Relaxed structures from a DFT study of Cl substituting for Si at the metastable form of the coincidence interface of tetragonal MoSi2(110) with O-terminated α-quartz SiO2(0001)

They can include metastable forms and reference structures, such as a clean host or a free molecule. Learned potentials proposed many of the starting structures, and made any amorphous part.

A periodic cell (ClMo47O84Si128), relaxed in r2SCAN with the first 48 atoms held:
260
Lattice="13.5521 0 0 6.7438 11.755 0 -0.3492 -0.0214 22.9423" pbc="T T T"
Si 16.511 5.204 0.283
Si 14.201 8.97 0.311
Si 11.928 5.315 0.405
Si 16.348 10.415 0.366
Si 7.39 2.471 0.475
Si 7.372 5.053 0.524
Si 7.349 10.39 0.49
Si 11.913 10.464 0.505
Si 9.685 6.475 0.552
Si 2.932 2.704 0.697
Mo 14.153 3.912 0.733
Mo 16.514 7.814 0.707
Mo 9.684 11.626 0.666
Mo 9.665 3.846 0.772
Si 14.214 6.468 0.814
Mo 7.365 7.794 0.77
Mo 11.899 7.837 0.845
Mo 18.674 11.575 0.752
Mo 14.141 11.664 0.805
Si 5.2 1.276 0.875
Si 9.543 1.252 0.949
Mo 5.162 3.832 0.851
Si 5.188 6.374 0.884
Si 9.77 9.127 0.893
Si 18.676 9.068 0.992
Si 13.552 1.611 1.136
Si 11.629 4.915 20.429
Si 16.412 6.561 20.674
Si 6.897 3.696 20.789
Si 12.889 10.057 20.752
Si 10.749 0.169 20.889
Si 2.037 1.526 20.91
O 11.441 3.391 20.943
Si 7.869 8.209 20.998
O 2.691 5.187 21.535
O 13.506 8.804 21.571
O 2.252 0.127 21.681
O 7.321 2.45 21.734
O 11.479 5.898 21.707
O 16.265 7.817 21.652
O 6.627 4.956 21.784
O 17.121 10.687 21.896
O 12.354 11.065 21.929
O 11.217 1.247 22.045
O 7.086 9.258 22.014
O 1.825 2.641 22.101
O 8.364 7.029 22.054
Si 11.406 2.902 22.54
Mo 1.797 1.874 2.916
Si 8.574 3.194 2.946
Si 10.804 4.492 2.89
Si 15.309 4.519 2.928
Si 8.55 11.026 2.926
Si 13.071 11.009 2.943
Si 17.547 11.024 2.932
Si 8.533 0.54 3.046
Si 4.03 0.552 2.979
Mo 6.289 1.879 3.044
Mo 10.832 1.861 3.021
Si 4.047 3.219 2.997
Si 13.045 3.296 2.961
Si 6.303 4.471 2.961
Mo 4.035 5.822 3.04
Mo 8.558 5.816 2.971
Mo 13.071 5.831 2.993
Si 6.312 7.106 3.009
Si 10.821 7.122 2.98
Si 15.351 7.138 2.952
Si 8.515 8.403 2.973
Si 13.059 8.445 2.954
Mo 6.297 9.721 3.044
Mo 15.325 9.718 3.048
Si 13.071 0.463 3.104
Si 17.533 8.412 3.053
Mo 10.788 9.735 3.055
Si 5.193 1.23 5.229
Si 2.895 2.531 5.224
Mo 9.697 3.84 5.247
Mo 14.204 3.833 5.221
Si 2.903 5.157 5.247
Si 7.449 5.152 5.232
Si 11.943 5.154 5.243
Si 9.668 6.44 5.223
Si 5.159 6.452 5.24
Si 14.181 6.46 5.22
Si 9.685 9.068 5.244
Si 14.205 9.079 5.246
Mo 9.655 11.695 5.245
Si 0.67 1.241 5.256
Si 9.717 1.241 5.251
Si 7.438 2.536 5.265
Si 11.941 2.54 5.259
Mo 5.172 3.84 5.253
Mo 7.428 7.748 5.26
Mo 11.94 7.758 5.26
Mo 16.452 7.763 5.282
Si 5.166 9.068 5.256
Si 7.417 10.352 5.292
Si 11.935 10.366 5.28
Si 16.434 10.366 5.276
Mo 14.184 11.681 5.278
Mo 18.699 11.683 5.278
Si 4.035 0.555 7.467
Si 8.576 0.576 7.522
Si 13.055 0.562 7.541
Mo 1.773 1.891 7.495
Mo 6.313 1.884 7.512
Mo 10.822 1.893 7.518
Si 4.053 3.197 7.489
Si 6.296 4.494 7.51
Si 15.326 4.487 7.518
Mo 4.047 5.8 7.472
Mo 8.566 5.781 7.52
Mo 13.075 5.782 7.501
Si 10.827 7.102 7.5
Si 15.339 7.136 7.504
Si 8.546 8.393 7.536
Si 17.609 8.429 7.543
Mo 6.312 9.709 7.461
Mo 10.809 9.708 7.515
Si 8.527 11.009 7.532
Si 8.587 3.189 7.554
Si 13.063 3.182 7.569
Si 10.822 4.469 7.573
Si 6.298 7.123 7.556
Si 13.093 8.423 7.562
Mo 15.308 9.731 7.553
Si 13.071 11.024 7.577
Si 17.601 11.011 7.578
Mo 5.139 3.845 9.64
Si 5.102 1.232 9.665
Si 0.596 1.272 9.718
Si 2.923 2.452 9.689
Si 2.972 5.189 9.694
Si 9.723 6.429 9.739
Si 5.106 6.468 9.747
Si 14.2 6.499 9.668
Mo 16.417 7.777 9.671
Mo 9.579 11.646 9.697
Mo 18.714 11.706 9.744
Si 9.786 1.233 9.774
Si 7.36 2.563 9.794
Mo 9.728 3.837 9.825
Mo 14.307 3.845 9.807
Si 7.459 5.094 9.76
Si 12.043 5.068 9.793
Mo 7.474 7.676 9.768
Mo 11.997 7.754 9.755
Si 9.723 9.031 9.787
Si 7.279 10.239 9.769
Si 11.903 10.333 9.817
Si 16.459 10.369 9.785
Mo 14.132 11.731 9.791
Si 5.243 8.997 10.623
Mo 14.361 9.161 10.72
Mo 11.926 2.463 10.799
Si 8.793 11.321 11.93
Si 6.655 0.695 11.967
O 9.923 3.618 11.97
Si 15.455 3.898 11.95
Si 7.584 6.691 11.98
Cl 15.887 7.492 12.001
Si 12.152 7.479 12.109
O 5.009 8.877 12.29
O 5.205 1.327 12.417
O 3.388 3.264 12.369
O 12.412 1.978 12.616
O 14.6 9.857 12.579
O 0.683 0.005 12.709
O 8.665 5.793 12.795
O 6.248 6.628 12.943
O 9.432 10.196 12.89
O 13.183 6.607 12.982
O 11.15 8.125 13.191
Si 4.346 2.361 13.344
Si 9.317 4.36 13.269
O 15.057 4.684 13.303
O 7.429 0.517 13.387
Si 5.442 7.926 13.534
Si 13.236 0.963 13.576
Si 14.856 10.836 13.827
Si 10.293 9.294 13.894
Si 14.134 5.814 14.015
O 5.434 3.264 14.112
O 8.119 3.537 14.065
O 3.343 1.53 14.307
O 10.51 4.724 14.313
O 12.181 0.072 14.421
O 6.536 8.759 14.407
O 16.359 11.169 14.358
O 4.221 7.391 14.47
O 14.237 1.755 14.59
O 11.34 10.288 14.613
O 15.125 6.825 14.793
O 9.232 8.538 14.829
Si 6.794 3.399 15.01
O 13.127 5.036 14.985
O 14.022 10.216 15.068
Si 17.605 11.581 15.328
Si 2.109 1.708 15.366
Si 11.596 4.929 15.487
Si 16.579 6.985 15.506
Si 7.746 8.578 15.464
Si 12.54 10.189 15.702
O 6.588 4.736 15.894
O 6.859 2.108 16.003
O 2.312 3.11 16.115
O 10.573 1.169 16.212
O 3.33 5.567 16.247
O 7.564 7.181 16.212
O 11.26 6.304 16.285
O 2.172 0.454 16.385
O 11.614 3.624 16.426
O 17.897 10.36 16.359
O 12.336 8.789 16.457
O 7.714 9.829 16.464
O 16.436 8.168 16.601
O 12.417 11.498 16.631
Si 7.164 5.816 16.943
Si 2.633 4.358 17.086
Si 6.41 1.076 17.177
Si 11.065 2.343 17.225
Si 11.828 7.475 17.247
Si 8.378 11.006 17.329
Si 17.207 9.337 17.415
O 8.518 5.197 17.573
O 14.777 4.848 17.719
O 7.776 0.618 17.935
O 6.016 6.192 18.02
O 13.13 6.944 18.035
O 5.297 1.75 18.139
O 9.808 2.897 18.09
O 12.264 1.802 18.183
O 3.655 3.845 18.227
O 10.61 7.955 18.208
O 9.609 10.432 18.218
O 4.811 8.621 18.319
O 16.127 10.194 18.288
O 7.176 11.53 18.25
Si 9.241 4.292 18.692
Si 14.069 5.859 18.772
Si 15.23 11.363 18.981
Si 13.127 0.806 19.125
Si 4.417 2.716 19.097
Si 5.451 7.308 19.059
Si 10.242 9.24 19.122
O 10.457 5.161 19.329
O 15.255 6.622 19.54
O 8.109 3.953 19.78
O 13.098 5.032 19.765
O 11.613 9.713 19.825
O 9.483 0.48 19.944
O 14.045 10.718 19.856
O 3.308 1.888 19.956
O 4.316 6.604 19.951
O 6.747 7.736 19.951
O 18.813 11.679 19.997
O 0.642 1.584 20.065
O 5.48 3.433 20.067
O 9.144 8.811 20.239

A periodic cell (ClMo47O84Si128), relaxed in r2SCAN with the first 48 atoms held:
260
Lattice="13.5521 0 0 6.7438 11.755 0 -0.3492 -0.0214 22.9423" pbc="T T T"
Si 16.511 5.204 0.283
Si 14.201 8.97 0.311
Si 11.928 5.315 0.405
Si 16.348 10.415 0.366
Si 7.39 2.471 0.475
Si 7.372 5.053 0.524
Si 7.349 10.39 0.49
Si 11.913 10.464 0.505
Si 9.685 6.475 0.552
Si 2.932 2.704 0.697
Mo 14.153 3.912 0.733
Mo 16.514 7.814 0.707
Mo 9.684 11.626 0.666
Mo 9.665 3.846 0.772
Si 14.214 6.468 0.814
Mo 7.365 7.794 0.77
Mo 11.899 7.837 0.845
Mo 18.674 11.575 0.752
Mo 14.141 11.664 0.805
Si 5.2 1.276 0.875
Si 9.543 1.252 0.949
Mo 5.162 3.832 0.851
Si 5.188 6.374 0.884
Si 9.77 9.127 0.893
Si 18.676 9.068 0.992
Si 13.552 1.611 1.136
Si 11.629 4.915 20.429
Si 16.412 6.561 20.674
Si 6.897 3.696 20.789
Si 12.889 10.057 20.752
Si 10.749 0.169 20.889
Si 2.037 1.526 20.91
O 11.441 3.391 20.943
Si 7.869 8.209 20.998
O 2.691 5.187 21.535
O 13.506 8.804 21.571
O 2.252 0.127 21.681
O 7.321 2.45 21.734
O 11.479 5.898 21.707
O 16.265 7.817 21.652
O 6.627 4.956 21.784
O 17.121 10.687 21.896
O 12.354 11.065 21.929
O 11.217 1.247 22.045
O 7.086 9.258 22.014
O 1.825 2.641 22.101
O 8.364 7.029 22.054
Si 11.406 2.902 22.54
Mo 1.799 1.879 2.91
Si 8.575 3.198 2.946
Si 10.803 4.494 2.896
Si 15.309 4.522 2.929
Si 15.35 7.138 2.949
Si 13.061 8.447 2.944
Si 8.55 11.031 2.915
Si 13.07 11.014 2.935
Si 17.545 11.027 2.92
Si 8.535 0.547 3.042
Si 4.032 0.558 2.973
Mo 6.293 1.883 3.041
Mo 10.834 1.867 3.016
Si 4.05 3.221 2.994
Si 13.046 3.301 2.959
Si 6.304 4.475 2.959
Mo 4.034 5.824 3.038
Mo 8.557 5.819 2.96
Mo 13.073 5.834 2.991
Si 6.31 7.108 3.002
Si 10.822 7.124 2.971
Si 8.514 8.404 2.96
Si 17.531 8.412 3.046
Mo 6.295 9.723 3.036
Mo 10.789 9.74 3.043
Mo 15.324 9.722 3.037
Si 13.071 0.467 3.094
Si 5.195 1.244 5.232
Si 0.673 1.255 5.239
Si 2.9 2.543 5.217
Mo 9.698 3.848 5.246
Mo 14.206 3.842 5.22
Mo 5.173 3.855 5.247
Si 7.45 5.153 5.225
Si 11.947 5.161 5.249
Si 9.67 6.444 5.196
Si 5.156 6.451 5.231
Si 14.182 6.461 5.221
Mo 7.421 7.761 5.244
Mo 11.942 7.763 5.243
Si 5.165 9.073 5.246
Si 9.683 9.075 5.219
Si 14.203 9.081 5.229
Si 16.429 10.372 5.236
Mo 9.649 11.701 5.221
Si 9.712 1.253 5.25
Si 7.448 2.546 5.265
Si 11.941 2.551 5.251
Si 2.908 5.158 5.254
Mo 16.448 7.766 5.276
Si 7.417 10.363 5.252
Si 11.934 10.373 5.251
Mo 14.191 11.678 5.269
Mo 18.699 11.686 5.259
Si 4.031 0.57 7.427
Mo 6.278 1.877 7.448
Si 8.548 0.633 7.538
Si 13.057 0.592 7.495
Mo 1.78 1.904 7.479
Mo 10.826 1.9 7.494
Si 4.067 3.211 7.501
Si 6.322 4.466 7.52
Si 15.338 4.496 7.533
Mo 4.045 5.812 7.489
Mo 8.579 5.821 7.477
Mo 13.084 5.792 7.517
Si 6.303 7.107 7.505
Si 10.829 7.108 7.459
Si 15.332 7.124 7.51
Si 8.552 8.415 7.487
Si 13.098 8.438 7.536
Si 17.594 8.421 7.518
Mo 6.286 9.708 7.469
Mo 10.791 9.713 7.475
Si 8.525 11.026 7.495
Si 13.046 11.032 7.517
Si 17.573 11.051 7.497
Si 13.067 3.19 7.572
Si 10.815 4.469 7.572
Mo 15.305 9.705 7.554
Si 8.57 3.189 7.676
Si 5.125 1.185 9.595
Si 0.621 1.256 9.681
Si 2.969 2.455 9.677
Mo 5.231 3.844 9.686
Si 7.507 5.209 9.674
Si 9.707 6.486 9.699
Si 14.241 6.472 9.735
Mo 7.457 7.752 9.7
Mo 11.997 7.78 9.71
Mo 16.479 7.808 9.738
Si 7.339 10.343 9.737
Si 16.453 10.454 9.685
Mo 14.103 11.648 9.721
Mo 9.58 11.669 9.666
Mo 18.705 11.741 9.654
Si 9.717 1.302 9.782
Mo 14.338 3.829 9.814
Si 12.029 5.047 9.793
Si 3.041 5.18 9.765
Si 5.173 6.455 9.751
Si 5.221 9.113 9.784
Si 9.706 9.058 9.754
Si 11.832 10.374 9.77
Mo 9.738 3.894 9.892
Mo 14.184 9.205 10.306
Mo 12.026 2.377 10.756
Cl 6.657 3.166 11.667
Si 6.611 0.9 11.921
Si 16.571 8.73 11.95
Si 8.844 11.341 11.919
O 9.686 3.792 11.963
Si 15.484 3.858 11.964
Si 7.444 6.852 11.955
Si 12.261 7.602 12.055
O 3.334 3.119 12.458
O 12.429 1.932 12.585
O 15.383 9.717 12.593
O 0.739 -0.007 12.737
O 5.121 1.04 12.652
O 6.038 6.835 12.823
O 9.497 10.176 12.822
O 8.433 5.929 12.863
O 13.487 6.925 12.873
O 17.835 8.91 12.972
O 7.619 0.442 13.144
O 15.167 4.849 13.21
O 11.259 8.155 13.201
Si 9.154 4.511 13.298
Si 4.298 2.211 13.438
Si 13.239 0.923 13.57
Si 5.291 7.908 13.778
Si 14.994 10.838 13.761
Si 14.212 5.941 13.932
Si 10.269 9.246 13.869
O 8.059 3.639 14.178
O 5.335 3.139 14.267
O 10.414 4.858 14.279
O 12.165 0.019 14.383
O 3.254 1.423 14.389
O 6.458 8.787 14.473
O 14.163 1.735 14.635
O 16.31 11.23 14.59
O 13.062 5.163 14.733
O 9.14 8.424 14.661
O 13.868 10.105 14.653
O 15.2 6.859 14.826
O 4.352 7.116 14.816
O 11.174 10.217 14.779
Si 6.724 3.415 15.084
Si 2.034 1.707 15.416
Si 11.581 5.016 15.382
Si 7.738 8.56 15.447
Si 17.662 11.606 15.403
Si 12.559 10.146 15.61
Si 16.563 6.951 15.705
O 6.476 4.756 15.948
O 6.917 2.143 16.075
O 2.246 3.156 16.068
O 10.69 1.229 16.223
O 11.305 6.37 16.233
O 7.533 7.185 16.224
O 11.669 3.702 16.321
O 12.53 8.775 16.446
O 7.836 9.83 16.416
O 17.962 10.39 16.436
O 2.103 0.535 16.518
O 3.216 5.587 16.522
O 12.612 11.466 16.519
O 16.405 8.244 16.661
Si 7.129 5.823 16.964
Si 6.462 1.057 17.184
Si 11.156 2.442 17.192
Si 2.55 4.278 17.18
Si 11.893 7.505 17.222
Si 8.364 11.008 17.367
Si 17.23 9.377 17.477
O 8.493 5.2 17.572
O 14.681 4.707 17.815
O 7.819 0.649 17.97
O 5.287 1.633 18.14
O 9.886 2.965 18.054
O 6 6.2 18.052
O 13.131 6.901 18.054
O 10.649 8.028 18.128
O 12.354 1.895 18.152
O 3.605 3.703 18.244
O 7.099 11.453 18.25
O 16.164 10.239 18.348
O 9.594 10.472 18.275
O 4.817 8.63 18.363
Si 9.249 4.316 18.69
Si 14.062 5.825 18.809
Si 15.238 11.391 19.025
Si 13.13 0.823 19.095
Si 4.438 2.627 19.105
Si 5.448 7.31 19.09
Si 10.249 9.249 19.117
O 10.468 5.192 19.323
O 15.284 6.6 19.507
O 8.133 3.948 19.789
O 13.115 5.037 19.838
O 11.615 9.707 19.828
O 14.038 10.724 19.854
O 9.459 0.519 19.997
O 0.675 1.573 20.02
O 3.356 1.829 20.01
O 5.514 3.406 20.014
O 4.324 6.595 19.977
O 6.747 7.737 19.961
O 18.784 11.727 19.954
O 9.153 8.768 20.215

A periodic cell (ClMo47O84Si128), relaxed in r2SCAN with the first 48 atoms held:
260
Lattice="13.5521 0 0 6.7438 11.755 0 -0.3492 -0.0214 22.9423" pbc="T T T"
Si 16.511 5.204 0.283
Si 14.201 8.97 0.311
Si 11.928 5.315 0.405
Si 16.348 10.415 0.366
Si 7.39 2.471 0.475
Si 7.372 5.053 0.524
Si 7.349 10.39 0.49
Si 11.913 10.464 0.505
Si 9.685 6.475 0.552
Si 2.932 2.704 0.697
Mo 14.153 3.912 0.733
Mo 16.514 7.814 0.707
Mo 9.684 11.626 0.666
Mo 9.665 3.846 0.772
Si 14.214 6.468 0.814
Mo 7.365 7.794 0.77
Mo 11.899 7.837 0.845
Mo 18.674 11.575 0.752
Mo 14.141 11.664 0.805
Si 5.2 1.276 0.875
Si 9.543 1.252 0.949
Mo 5.162 3.832 0.851
Si 5.188 6.374 0.884
Si 9.77 9.127 0.893
Si 18.676 9.068 0.992
Si 13.552 1.611 1.136
Si 11.629 4.915 20.429
Si 16.412 6.561 20.674
Si 6.897 3.696 20.789
Si 12.889 10.057 20.752
Si 10.749 0.169 20.889
Si 2.037 1.526 20.91
O 11.441 3.391 20.943
Si 7.869 8.209 20.998
O 2.691 5.187 21.535
O 13.506 8.804 21.571
O 2.252 0.127 21.681
O 7.321 2.45 21.734
O 11.479 5.898 21.707
O 16.265 7.817 21.652
O 6.627 4.956 21.784
O 17.121 10.687 21.896
O 12.354 11.065 21.929
O 11.217 1.247 22.045
O 7.086 9.258 22.014
O 1.825 2.641 22.101
O 8.364 7.029 22.054
Si 11.406 2.902 22.54
Mo 1.797 1.879 2.913
Si 8.574 3.199 2.942
Si 10.804 4.498 2.886
Si 15.305 4.525 2.923
Si 15.347 7.14 2.947
Si 13.056 8.449 2.944
Si 8.549 11.032 2.916
Si 13.065 11.015 2.93
Si 17.542 11.029 2.916
Si 8.528 0.547 3.036
Si 4.026 0.557 2.97
Mo 6.289 1.883 3.036
Mo 10.832 1.87 3.015
Si 4.047 3.224 2.994
Si 13.045 3.303 2.956
Si 6.3 4.476 2.953
Mo 4.03 5.829 3.036
Mo 8.555 5.823 2.966
Mo 13.069 5.837 2.992
Si 6.306 7.11 3.003
Si 10.817 7.125 2.975
Si 8.513 8.406 2.962
Si 17.527 8.414 3.045
Mo 6.294 9.723 3.039
Mo 10.784 9.74 3.048
Mo 15.321 9.724 3.039
Si 13.07 0.468 3.095
Si 5.188 1.245 5.207
Si 0.672 1.259 5.241
Si 9.717 1.254 5.228
Si 2.894 2.544 5.215
Si 11.942 2.555 5.249
Mo 9.697 3.845 5.238
Mo 14.202 3.845 5.221
Mo 5.171 3.856 5.246
Si 2.9 5.163 5.242
Si 7.444 5.163 5.211
Si 11.941 5.165 5.243
Si 9.662 6.446 5.233
Si 5.151 6.454 5.234
Si 14.172 6.464 5.217
Mo 11.937 7.768 5.249
Si 5.159 9.078 5.243
Si 9.678 9.075 5.225
Si 14.196 9.086 5.225
Si 16.424 10.375 5.236
Mo 9.651 11.706 5.233
Si 7.436 2.553 5.253
Mo 7.413 7.766 5.252
Mo 16.439 7.775 5.276
Si 7.418 10.366 5.255
Si 11.926 10.373 5.255
Mo 14.186 11.686 5.266
Mo 18.696 11.691 5.26
Si 4.033 0.583 7.45
Si 8.576 0.615 7.48
Si 13.062 0.588 7.495
Mo 1.786 1.908 7.486
Mo 6.311 1.879 7.481
Mo 10.826 1.909 7.506
Si 4.062 3.228 7.468
Si 6.322 4.519 7.519
Si 15.332 4.501 7.529
Mo 4.01 5.831 7.477
Mo 8.586 5.804 7.456
Mo 13.073 5.794 7.522
Si 6.317 7.092 7.534
Si 10.809 7.107 7.47
Si 15.312 7.136 7.489
Si 8.525 8.403 7.513
Si 13.079 8.438 7.527
Si 17.582 8.427 7.507
Mo 6.273 9.723 7.461
Mo 10.783 9.724 7.49
Si 8.524 11.029 7.507
Si 13.037 11.037 7.516
Si 17.576 11.049 7.508
Si 8.596 3.239 7.551
Si 13.067 3.195 7.563
Si 10.813 4.482 7.59
Mo 15.284 9.732 7.565
Mo 5.255 3.914 9.64
Si 0.627 1.261 9.685
Si 5.128 1.301 9.655
Si 2.993 2.533 9.673
Si 7.441 2.535 9.672
Si 9.641 6.45 9.706
Si 5.093 6.548 9.707
Si 14.211 6.491 9.719
Mo 7.38 7.704 9.722
Mo 11.982 7.791 9.72
Mo 16.414 7.857 9.743
Si 5.183 9.127 9.75
Si 7.364 10.274 9.722
Si 16.399 10.484 9.705
Mo 9.589 11.682 9.678
Mo 14.091 11.705 9.728
Mo 18.718 11.72 9.651
Si 9.789 1.27 9.767
Mo 14.322 3.834 9.809
Si 12.028 5.073 9.806
Si 3.002 5.245 9.775
Si 9.678 9.033 9.75
Si 11.831 10.402 9.76
Mo 9.718 3.817 9.904
Mo 14.16 9.153 10.414
Mo 12.006 2.436 10.714
Si 6.602 0.565 11.925
O 9.512 3.831 11.947
Cl 6.163 4.406 11.904
Si 8.82 11.348 11.916
Si 15.445 3.886 11.971
Si 7.21 6.444 11.959
Si 16.588 8.753 11.968
Si 12.194 7.615 12.072
O 5.239 1.275 12.504
O 12.397 1.94 12.542
O 3.278 3.15 12.496
O 15.335 9.632 12.653
O 7.429 11.735 12.698
O 9.456 10.179 12.832
O 6 7.03 12.881
O 13.427 6.97 12.908
O 8.371 5.944 13.011
O 17.819 9.032 13.008
O 15.106 4.885 13.206
O 11.118 8.079 13.192
O 7.443 0.229 13.277
Si 9.082 4.5 13.338
Si 4.293 2.253 13.414
Si 13.223 0.945 13.536
Si 14.172 5.98 13.948
Si 5.281 8.064 13.852
Si 10.272 9.28 13.874
Si 15.004 10.715 13.866
O 8.011 3.571 14.192
O 3.29 1.357 14.32
O 5.282 3.126 14.334
O 10.392 4.783 14.277
O 12.179 0.072 14.421
O 14.204 1.768 14.544
O 16.346 11.254 14.542
O 6.455 8.927 14.556
O 11.352 10.244 14.596
O 13.027 5.204 14.761
O 15.182 6.895 14.823
O 9.18 8.618 14.84
O 4.333 7.244 14.868
O 14.019 9.966 14.891
Si 6.695 3.341 15.118
Si 2.053 1.601 15.354
Si 11.547 4.971 15.388
Si 17.668 11.592 15.417
Si 7.717 8.552 15.513
Si 12.582 10.081 15.638
Si 16.543 6.938 15.714
O 6.887 2.022 16.036
O 7.511 7.051 16.016
O 6.462 4.634 16.051
O 2.279 2.976 16.154
O 2.046 0.294 16.302
O 10.668 1.17 16.295
O 11.683 3.63 16.282
O 11.212 6.274 16.295
O 3.194 5.488 16.38
O 12.368 8.699 16.413
O 17.92 10.32 16.395
O 12.575 11.376 16.587
O 7.715 9.613 16.715
O 16.377 8.152 16.772
Si 7.115 5.803 16.94
Si 2.558 4.218 17.149
Si 6.428 0.996 17.195
Si 11.136 2.426 17.206
Si 11.822 7.431 17.246
Si 8.34 10.933 17.384
Si 17.207 9.35 17.494
O 8.486 5.259 17.602
O 14.7 4.694 17.786
O 7.796 0.641 17.984
O 9.86 2.995 18.026
O 5.991 6.279 17.992
O 13.121 6.868 18.02
O 5.259 1.618 18.129
O 12.327 1.922 18.195
O 3.632 3.737 18.244
O 10.617 7.976 18.188
O 7.142 11.547 18.25
O 16.151 10.246 18.337
O 9.621 10.479 18.271
O 4.813 8.673 18.407
Si 9.24 4.34 18.691
Si 14.066 5.805 18.788
Si 15.236 11.391 19.03
Si 13.125 0.856 19.119
Si 4.436 2.631 19.097
Si 5.445 7.333 19.089
Si 10.248 9.246 19.127
O 10.467 5.197 19.327
O 15.277 6.582 19.505
O 8.13 3.952 19.788
O 13.111 5.023 19.818
O 11.624 9.703 19.82
O 14.046 10.722 19.868
O 9.465 0.523 19.99
O 3.34 1.837 19.99
O 5.52 3.393 20.009
O 4.322 6.595 19.962
O 6.752 7.723 19.965
O 18.79 11.724 19.957
O 0.655 1.603 20.058
O 9.145 8.8 20.23
